Relaxed surfaces of MgIn3N2Ni8 (P2/m)

Miller indices refer to the conventional cell with roughly a = 7.7 Å, b = 7.6 Å, c = 6.3 Å, beta = 107.8°. A slab's termination, or an adsorbate's site, needn't be the most stable one. Unless it was free, the lattice is the bulk crystal's, which may come from another functional.

A (001) slab with O added as an adsorbate (12 In, 4 Mg, 8 N, 32 Ni and 1 O atoms), relaxed in RPBE with the first 36 atoms held:
57
Lattice="7.6163 0 0 0 7.9125 0 0 0 24.4104" pbc="T T F"
In 0 1.97 5.634
In 3.808 1.981 5.614
In 3.808 5.935 5.624
Mg 0 5.94 5.824
Ni 1.971 0.061 6.1
Ni 5.645 0.061 6.1
Ni 1.955 3.893 6.09
Ni 5.661 3.893 6.09
N 1.896 0.013 7.946
N 5.72 0.013 7.946
N 1.898 3.945 7.936
N 5.718 3.945 7.936
Ni 0 3.96 7.929
Ni 1.899 5.936 7.876
Ni 5.717 5.936 7.876
Ni 0 7.9 7.938
Ni 1.895 1.979 7.964
Ni 5.721 1.979 7.964
Ni 3.808 3.971 7.969
Ni 3.808 7.906 7.999
In 3.808 5.945 9.848
Ni 1.886 0 9.879
Ni 5.73 0 9.879
Mg 0 2.009 9.869
In 3.808 1.979 9.87
Ni 1.915 3.962 9.868
Ni 5.702 3.962 9.868
In 0 5.894 9.89
In 0 0.056 12.021
Ni 1.915 1.987 12.042
Ni 5.702 1.987 12.042
Mg 0 3.941 12.041
In 3.808 3.971 12.04
Ni 1.886 5.949 12.031
Ni 5.73 5.949 12.031
In 3.808 0.005 12.062
Ni 0 1.997 13.802
Ni 3.808 5.954 13.837
Ni 0 5.999 13.945
N 1.891 2 14.013
N 5.726 2 14.013
Ni 1.903 3.953 13.963
Ni 5.713 3.953 13.963
N 1.899 5.933 13.961
N 5.718 5.933 13.961
Ni 1.919 0.007 14.06
Ni 5.697 0.007 14.06
Ni 3.808 1.918 14.124
Ni 1.455 2.092 15.844
Ni 6.161 2.092 15.844
Ni 2.131 5.858 15.802
Ni 5.485 5.858 15.802
In 3.808 0.022 16.267
In 3.808 3.788 16.262
Mg 0 7.621 16.299
In 0 4.356 16.363
O 0 1.548 16.989

A (001) slab with O added as an adsorbate (12 In, 4 Mg, 8 N, 32 Ni and 1 O atoms), relaxed in RPBE with the first 36 atoms held:
57
Lattice="7.6163 0 0 0 7.9125 0 0 0 24.4104" pbc="T T F"
In 0 1.97 5.634
In 3.808 1.981 5.614
In 3.808 5.935 5.624
Mg 0 5.94 5.824
Ni 1.971 0.061 6.1
Ni 5.645 0.061 6.1
Ni 1.955 3.893 6.09
Ni 5.661 3.893 6.09
N 1.896 0.013 7.946
N 5.72 0.013 7.946
N 1.898 3.945 7.936
N 5.718 3.945 7.936
Ni 0 3.96 7.929
Ni 1.899 5.936 7.876
Ni 5.717 5.936 7.876
Ni 0 7.9 7.938
Ni 1.895 1.979 7.964
Ni 5.721 1.979 7.964
Ni 3.808 3.971 7.969
Ni 3.808 7.906 7.999
In 3.808 5.945 9.848
Ni 1.886 0 9.879
Ni 5.73 0 9.879
Mg 0 2.009 9.869
In 3.808 1.979 9.87
Ni 1.915 3.962 9.868
Ni 5.702 3.962 9.868
In 0 5.894 9.89
In 0 0.056 12.021
Ni 1.915 1.987 12.042
Ni 5.702 1.987 12.042
Mg 0 3.941 12.041
In 3.808 3.971 12.04
Ni 1.886 5.949 12.031
Ni 5.73 5.949 12.031
In 3.808 0.005 12.062
Ni 1.885 3.985 13.835
Ni 1.909 0.009 13.887
Ni 5.712 3.939 13.932
Ni 3.803 1.941 13.993
N 1.899 1.983 14.003
N 5.718 1.978 13.986
N 1.89 5.927 14.009
N 5.719 5.919 13.955
Ni 3.797 5.963 13.971
Ni 7.614 5.959 13.975
Ni 5.744 7.901 13.996
Ni 0.004 1.933 14.056
Ni 5.654 1.883 15.84
Ni 1.943 2.435 15.8
Ni 5.672 5.928 15.796
Ni 1.872 5.524 15.854
Mg 0.171 7.869 16.233
In 7.423 3.903 16.348
In 3.986 3.961 16.391
In 3.833 7.899 16.411
O 1.878 7.166 16.937

A (001) slab (12 In, 4 Mg, 8 N and 32 Ni atoms), relaxed in RPBE with the first 36 atoms held:
56
Lattice="7.6163 0 0 0 7.9125 0 0 0 24.4104" pbc="T T F"
In 0 1.97 5.634
In 3.808 1.981 5.614
In 3.808 5.935 5.624
Mg 0 5.94 5.824
Ni 1.971 0.061 6.1
Ni 5.645 0.061 6.1
Ni 1.955 3.893 6.09
Ni 5.661 3.893 6.09
N 1.896 0.013 7.946
N 5.72 0.013 7.946
N 1.898 3.945 7.936
N 5.718 3.945 7.936
Ni 0 3.96 7.929
Ni 1.899 5.936 7.876
Ni 5.717 5.936 7.876
Ni 0 7.9 7.938
Ni 1.895 1.979 7.964
Ni 5.721 1.979 7.964
Ni 3.808 3.971 7.969
Ni 3.808 7.906 7.999
In 3.808 5.945 9.848
Ni 1.886 0 9.879
Ni 5.73 0 9.879
Mg 0 2.009 9.869
In 3.808 1.979 9.87
Ni 1.915 3.962 9.868
Ni 5.702 3.962 9.868
In 0 5.894 9.89
In 0 0.056 12.021
Ni 1.915 1.987 12.042
Ni 5.702 1.987 12.042
Mg 0 3.941 12.041
In 3.808 3.971 12.04
Ni 1.886 5.949 12.031
Ni 5.73 5.949 12.031
In 3.808 0.005 12.062
Ni 3.808 1.977 13.944
Ni 1.894 3.972 13.94
Ni 5.722 3.972 13.94
Ni 3.808 5.959 13.913
Ni 1.899 0.013 14.03
Ni 5.717 0.013 14.03
Ni 0 1.987 13.98
N 1.899 2.005 13.975
N 5.718 2.005 13.975
N 1.897 5.937 13.966
N 5.719 5.937 13.966
Ni 0 5.964 13.98
Ni 1.941 2.062 15.82
Ni 5.675 2.062 15.82
Ni 1.979 5.886 15.811
Ni 5.637 5.886 15.811
Mg 0 0.007 16.082
In 3.808 0.021 16.287
In 0 3.987 16.275
In 3.808 3.961 16.297

A (001) slab with CO added as an adsorbate (1 C, 12 In, 4 Mg, 8 N, 32 Ni and 1 O atoms), relaxed in RPBE with the first 36 atoms held:
58
Lattice="7.6163 0 0 0 7.9125 0 0 0 24.4104" pbc="T T F"
In 0 1.97 5.634
In 3.808 1.981 5.614
In 3.808 5.935 5.624
Mg 0 5.94 5.824
Ni 1.971 0.061 6.1
Ni 5.645 0.061 6.1
Ni 1.955 3.893 6.09
Ni 5.661 3.893 6.09
N 1.896 0.013 7.946
N 5.72 0.013 7.946
N 1.898 3.945 7.936
N 5.718 3.945 7.936
Ni 0 3.96 7.929
Ni 1.899 5.936 7.876
Ni 5.717 5.936 7.876
Ni 0 7.9 7.938
Ni 1.895 1.979 7.964
Ni 5.721 1.979 7.964
Ni 3.808 3.971 7.969
Ni 3.808 7.906 7.999
In 3.808 5.945 9.848
Ni 1.886 0 9.879
Ni 5.73 0 9.879
Mg 0 2.009 9.869
In 3.808 1.979 9.87
Ni 1.915 3.962 9.868
Ni 5.702 3.962 9.868
In 0 5.894 9.89
In 0 0.056 12.021
Ni 1.915 1.987 12.042
Ni 5.702 1.987 12.042
Mg 0 3.941 12.041
In 3.808 3.971 12.04
Ni 1.886 5.949 12.031
Ni 5.73 5.949 12.031
In 3.808 0.005 12.062
Ni 5.715 3.968 13.905
Ni 3.81 5.946 13.884
N 5.723 5.932 13.942
Ni 0.008 5.964 13.939
Ni 5.723 0.019 13.987
N 1.883 1.981 14.021
Ni 3.785 1.972 14.006
N 5.706 2.003 13.964
Ni 7.606 1.985 14.014
Ni 1.896 3.938 14.028
N 1.9 5.922 13.952
Ni 1.906 0.001 14.077
Ni 5.671 2.096 15.806
Ni 2.013 5.887 15.797
Ni 5.647 5.887 15.789
Ni 1.837 1.936 15.953
Mg 7.562 7.853 16.051
In 3.819 3.971 16.246
In 7.58 4.079 16.208
In 3.906 7.883 16.228
C 1.713 1.822 17.707
O 1.631 1.747 18.868
